Relaxed point defects in Zr3Sc2C5 (R-3m)

Each is one defect in a periodic cell, named by the atoms that it adds and removes. Nearby atoms may have rearranged, and its site needn't be the most stable one. Unless it was free, the lattice is the bulk crystal's, which may come from another functional.

Cu in place of one Sc atom (C45CuSc17Zr27), relaxed in r2SCAN:
90
Lattice="4.9916 8.6457 0 -9.9832 0 0 -1.6639 0.9606 13.5417" pbc="T T T"
Zr -3.325 0.003 0.003
Zr -8.316 2.881 0.016
Zr -4.988 2.883 0.003
Zr -1.662 2.883 0.003
Zr -6.651 5.766 0.016
Zr -3.325 5.772 0.02
Zr 0.001 5.766 0.015
Zr -4.983 8.643 0.021
Zr -1.666 8.644 0.02
C -8.317 0.961 1.347
C -5 0.955 1.333
C -1.65 0.956 1.333
C -6.653 3.844 1.33
C 0.003 3.843 1.33
C -3.325 3.857 1.333
C -4.989 6.726 1.347
C -1.66 6.725 1.347
C 1.667 6.726 1.33
Sc -6.657 1.911 2.712
Sc -3.325 1.923 2.71
Sc 0.007 1.911 2.712
Sc -4.981 4.815 2.712
Sc -1.669 4.815 2.712
Sc 1.666 4.805 2.714
Cu -3.322 7.687 2.695
Sc -0.01 7.688 2.712
Sc 3.343 7.688 2.712
C -8.317 2.871 4.087
C -4.99 2.884 4.089
C -1.661 2.884 4.09
C -6.642 5.772 4.087
C -3.325 5.759 4.073
C -0.008 5.772 4.088
C 1.666 8.647 4.09
C -4.997 8.652 4.073
C -1.654 8.651 4.073
Zr -8.317 0.954 5.367
Zr -4.992 0.96 5.381
Zr -1.658 0.961 5.383
Zr -6.654 3.845 5.389
Zr -3.325 3.848 5.381
Zr 0.004 3.845 5.39
Zr -4.982 6.73 5.367
Zr -1.668 6.73 5.367
Zr 1.667 6.725 5.39
C -3.325 1.923 6.738
C -3.325 7.687 6.74
C -6.653 1.922 6.764
C 0.002 1.922 6.765
C -4.988 4.805 6.764
C -1.662 4.805 6.765
C 1.666 4.805 6.765
C 0.002 7.688 6.766
C 3.331 7.688 6.765
Zr -8.317 2.882 8.153
Zr -4.992 2.885 8.151
Zr -1.659 2.886 8.153
Zr -6.652 5.766 8.153
Zr -3.325 5.765 8.152
Zr 0.001 5.767 8.151
Zr -4.989 8.647 8.152
Zr -1.66 8.647 8.152
Zr 1.665 8.644 8.152
C -8.318 0.96 9.447
C -4.988 0.964 9.441
C -1.66 0.962 9.447
C -6.652 3.844 9.448
C -3.326 3.842 9.441
C -4.988 6.728 9.447
C -1.661 6.726 9.447
C 0.002 3.846 9.452
C 1.665 6.726 9.452
Sc -9.981 1.924 10.836
Sc -6.654 1.922 10.836
Sc -3.323 1.921 10.835
Sc -8.32 4.806 10.836
Sc -4.989 4.807 10.836
Sc -1.658 4.806 10.839
Sc -6.654 7.686 10.836
Sc -3.325 7.686 10.835
Sc 0.004 7.683 10.839
C -8.317 2.883 12.227
C -4.989 2.883 12.224
C -1.661 2.884 12.224
C -6.653 5.766 12.227
C -3.324 5.766 12.226
C -1.661 8.647 12.225
C 1.666 8.647 12.224
C 0.003 5.766 12.252
C -4.989 8.647 12.252

Cu in place of one Zr atom (C45CuSc18Zr26), relaxed in r2SCAN:
90
Lattice="4.9916 8.6457 0 -9.9832 0 0 -1.6639 0.9606 13.5417" pbc="T T T"
Zr -6.672 0.001 0.001
Zr -3.305 0.002 0.001
Cu 0 0 -0.001
Zr -8.326 2.868 0.001
Zr -4.988 2.883 -0.001
Zr -1.651 2.866 0.001
Zr -6.643 5.782 0.001
Zr -3.335 5.783 0.001
Zr 0.002 5.765 0.003
C -8.331 0.954 1.327
C -4.989 0.963 1.323
C -1.648 0.954 1.326
C -6.652 3.843 1.323
C -3.326 3.844 1.322
C 0.003 3.826 1.314
C -4.989 6.743 1.327
C -1.677 6.735 1.315
C 1.682 6.735 1.314
Sc -6.656 1.922 2.71
Sc -3.321 1.921 2.71
Sc 0.002 1.902 2.691
Sc -4.989 4.81 2.71
Sc -1.66 4.805 2.708
Sc 1.666 4.805 2.708
Sc -3.343 7.697 2.691
Sc 0.003 7.685 2.708
Sc 3.349 7.697 2.691
C -8.317 2.88 4.09
C -4.987 2.883 4.083
C -1.662 2.881 4.089
C -6.65 5.768 4.09
C -3.327 5.766 4.091
C 0.002 5.766 4.088
C -4.988 8.647 4.081
C -1.663 8.649 4.091
C 1.669 8.649 4.089
Zr -8.316 0.962 5.392
Zr -4.99 0.964 5.386
Zr -1.66 0.962 5.392
Zr -6.652 3.844 5.39
Zr -3.327 3.844 5.386
Zr 0.004 3.843 5.384
Zr -4.988 6.726 5.392
Zr -1.662 6.727 5.382
Zr 1.668 6.726 5.384
C -9.982 1.92 6.772
C -6.653 1.924 6.769
C -3.323 1.922 6.77
C -8.317 4.805 6.772
C -4.99 4.805 6.769
C -1.66 4.805 6.775
C -6.651 7.689 6.772
C -3.327 7.688 6.773
C 0.003 7.686 6.775
Zr -8.318 2.884 8.16
Zr -4.988 2.883 8.162
Zr -1.661 2.884 8.152
Zr -6.654 5.766 8.16
Zr -3.324 5.765 8.158
Zr 0.002 5.766 8.154
Zr -4.989 8.648 8.152
Zr -1.66 8.646 8.158
Zr 1.666 8.647 8.152
C -8.318 0.96 9.455
C -4.987 0.961 9.452
C -1.661 0.962 9.463
C -6.652 3.844 9.455
C -3.323 3.843 9.453
C 0.001 3.842 9.454
C -4.988 6.729 9.455
C -1.662 6.727 9.461
C 1.667 6.729 9.454
Sc -6.653 1.924 10.836
Sc -8.316 4.804 10.836
Sc -4.99 4.804 10.836
Sc -1.66 4.8 10.834
Sc -3.329 7.689 10.834
Sc 0.008 7.689 10.834
Sc -9.998 1.912 10.853
Sc -3.306 1.912 10.853
Sc -6.652 7.708 10.853
C -8.332 2.874 12.23
C -4.973 2.875 12.229
C -1.661 2.867 12.217
C -6.653 5.783 12.23
C -3.324 5.766 12.221
C 0.002 5.766 12.221
C -1.661 8.646 12.221
C -5.003 8.655 12.217
C 1.68 8.655 12.216

Cu in place of one C atom (C44CuSc18Zr27), relaxed in r2SCAN:
90
Lattice="4.9916 8.6457 0 -9.9832 0 0 -1.6639 0.9606 13.5417" pbc="T T T"
Zr -3.325 0.002 0.01
Zr -8.317 2.874 0.005
Zr -4.988 2.883 0.01
Zr -1.661 2.883 0.01
Zr -6.645 5.771 0.005
Zr -0.005 5.77 0.007
Zr -6.546 0.063 0.112
Zr -0.104 0.064 0.111
Zr -3.325 5.642 0.112
C -8.316 0.955 1.324
C -4.978 0.968 1.342
C -1.672 0.968 1.34
C -6.653 3.844 1.333
C -3.325 3.832 1.342
C 0.005 3.845 1.332
C -4.982 6.729 1.324
C -1.666 6.729 1.325
C 1.667 6.724 1.332
Sc -6.654 1.93 2.728
Sc -3.323 1.922 2.707
Sc 0.001 1.93 2.73
Sc -4.996 4.802 2.728
Sc -1.655 4.799 2.729
Sc 1.667 4.804 2.717
Sc -3.326 7.687 2.71
Sc 0.011 7.684 2.729
Sc 3.324 7.684 2.73
C -8.317 2.885 4.1
C -4.996 2.888 4.104
C -1.656 2.884 4.108
C -6.654 5.764 4.1
C -3.328 5.764 4.091
C 0.006 5.763 4.104
C -4.99 8.648 4.1
C 1.669 8.642 4.108
C -1.662 8.65 4.092
Zr -8.318 0.96 5.395
Zr -4.988 0.963 5.391
Zr -1.661 0.962 5.396
Zr -6.652 3.843 5.391
Zr -3.325 3.843 5.391
Zr 0.002 3.843 5.389
Zr -4.988 6.729 5.395
Zr -1.663 6.727 5.389
Zr 1.667 6.727 5.389
C -9.979 1.924 6.776
C -6.651 1.923 6.772
C -3.328 1.925 6.767
C -8.306 4.799 6.766
C -4.989 4.803 6.771
C -1.67 4.801 6.758
C -6.653 7.685 6.776
C -3.324 7.686 6.77
C 0.001 7.696 6.758
Zr -8.31 2.886 8.137
Zr -1.668 2.887 8.138
Zr -6.652 5.758 8.137
Zr -3.325 5.757 8.135
Zr 0.002 5.766 8.139
Zr -1.654 8.651 8.135
Zr 1.66 8.652 8.138
Zr -4.989 2.883 8.159
Zr -4.989 8.648 8.184
C -4.989 0.961 9.449
C -6.654 3.845 9.449
C -3.324 3.845 9.449
C 0.003 3.874 9.414
C -1.635 6.711 9.416
C 1.641 6.711 9.414
C -8.314 0.964 9.459
C -1.665 0.964 9.456
C -4.989 6.722 9.459
Sc -9.981 2.115 10.738
Sc -6.819 7.591 10.738
Sc -3.157 7.59 10.739
Sc -6.665 1.915 10.842
Sc -3.313 1.916 10.84
Sc -8.315 4.804 10.83
Sc -4.988 4.819 10.842
Sc -1.663 4.804 10.829
Sc 0.002 7.689 10.83
Cu -4.987 8.647 12.01
C -8.322 2.873 12.226
C -4.99 2.884 12.221
C -1.656 2.872 12.227
C -6.646 5.775 12.226
C -3.332 5.776 12.227
C 0.003 5.765 12.213
C -1.674 8.648 12.227
C 1.679 8.648 12.227
